Relaxed surfaces of HgMg2ZnTe4 (I-4)

Miller indices refer to the conventional cell with roughly a = 6.4 Å, c = 12.7 Å. A slab's termination, or an adsorbate's site, needn't be the most stable one. Unless it was free, the lattice is the bulk crystal's, which may come from another functional.

A (110) slab (3 Hg, 6 Mg, 12 Te and 3 Zn atoms), relaxed in r2SCAN+rVV10 with the first 8 atoms held:
24
Lattice="7.8018 0 0 -2.6015 7.3553 0 0 0 25.6996" pbc="T T F"
Zn 3.901 0 11.698
Te 3.911 2.646 11.664
Mg -1.301 3.678 11.698
Te -1.192 6.464 11.732
Te 2.56 6.506 13.865
Mg 0 0 13.95
Te -0.079 2.772 14.036
Hg 2.6 3.678 13.95
Te -1.383 6.348 6.924
Te 3.893 2.854 7.013
Mg 3.546 0.23 7.73
Zn 6.124 3.91 7.754
Hg -2.492 7.272 9.318
Te -0.013 2.785 9.394
Mg 2.644 3.649 9.354
Te 2.584 6.421 9.585
Te -1.26 6.304 16.133
Te 4.048 2.753 16.21
Zn -1.24 3.645 16.282
Mg 1.339 7.32 16.275
Hg 7.391 0.241 17.861
Mg 2.26 3.924 17.899
Te -0.184 2.904 18.554
Te 2.403 6.512 18.699

A (100) slab (4 Hg, 8 Mg, 16 Te and 4 Zn atoms), relaxed in r2SCAN+rVV10:
32
Lattice="6.3696 0 0 0 12.7409 0 0 0 27.1319" pbc="T T F"
Te 5.466 11.696 7.255
Te 0.974 1.022 7.404
Hg 1.86 7.822 8.425
Mg 3.242 12.639 8.803
Mg 6.327 9.742 9.126
Zn 0.257 2.562 9.41
Te 1.588 4.635 10.049
Te 4.637 7.911 10.26
Te 4.597 1.542 10.558
Te 1.844 11.061 10.601
Mg 6.35 6.246 11.721
Mg 2.953 3.246 12.037
Zn 3.363 9.375 12.008
Hg 0.008 12.642 12.123
Te 1.614 7.922 13.353
Te 4.863 4.62 13.486
Te 4.691 10.991 13.646
Te 1.571 1.551 13.779
Hg 3.177 6.271 15.009
Zn 6.192 3.004 15.124
Mg 0.232 9.617 15.095
Mg 3.205 12.616 15.411
Te 1.34 4.691 16.531
Te 4.957 7.913 16.574
Te 4.918 1.541 16.872
Te 1.597 11.006 17.082
Zn 2.928 8.932 17.722
Mg 3.228 3.371 18.006
Mg 6.313 6.269 18.329
Hg 1.325 1.451 18.707
Te 2.211 7.392 19.728
Te 4.089 5.325 19.877

A (102) slab (5 Hg, 10 Mg, 20 Te and 5 Zn atoms), relaxed in r2SCAN+rVV10 with the first 8 atoms held:
40
Lattice="6.3696 0 0 0 18.0172 0 0 0 23.5171" pbc="T T F"
Mg 0 0.001 11.741
Mg 0 4.505 11.741
Te 4.693 6.732 11.664
Hg 0 9.01 11.741
Te 4.814 11.373 11.733
Zn 0 13.514 11.741
Te 4.862 15.689 11.716
Te 4.741 2.245 11.853
Te 4.762 2.139 6.959
Te 4.626 11.245 7
Te 4.519 6.733 7.135
Te 4.653 15.918 7.052
Mg 5.931 4.486 7.735
Zn 5.926 0 7.822
Mg 5.919 8.977 7.807
Hg 5.868 13.568 7.821
Hg 3.338 2.295 9.357
Zn 3.231 6.739 9.415
Mg 3.243 11.27 9.392
Mg 3.201 15.796 9.422
Te 1.552 0.032 9.452
Te 1.648 4.595 9.496
Te 1.721 8.932 9.479
Te 1.608 13.515 9.637
Te 1.714 4.429 13.927
Te 1.559 13.519 13.897
Te 1.662 0.069 13.975
Zn 3.209 2.232 14.063
Mg 3.237 6.754 14.085
Te 1.59 9 14.072
Mg 3.212 11.274 14.058
Hg 3.344 15.758 14.138
Hg 5.898 4.532 15.644
Zn 5.901 9.036 15.634
Mg 5.921 0.013 15.726
Mg 5.93 13.48 15.753
Te 4.488 2.258 16.347
Te 4.713 6.897 16.429
Te 4.668 11.158 16.409
Te 4.68 15.753 16.595

A (001) slab (2 Hg, 4 Mg, 8 Te and 2 Zn atoms), relaxed in r2SCAN+rVV10 with the first 6 atoms held:
16
Lattice="6.3696 0 0 0 6.3696 0 0 0 27.0609" pbc="T T F"
Te 4.741 1.508 11.865
Te 1.629 4.862 11.865
Mg 0 0 13.53
Hg 3.185 3.185 13.53
Te 1.508 1.629 15.196
Te 4.862 4.741 15.196
Hg 0 0 8.544
Te 1.918 1.778 8.741
Te 4.451 4.591 8.741
Zn 3.185 0 10.321
Mg 0 3.185 10.318
Mg 3.185 0 16.811
Zn 0 3.185 16.882
Mg 3.185 3.185 17.254
Te 4.952 1.514 18.31
Te 1.417 4.856 18.31
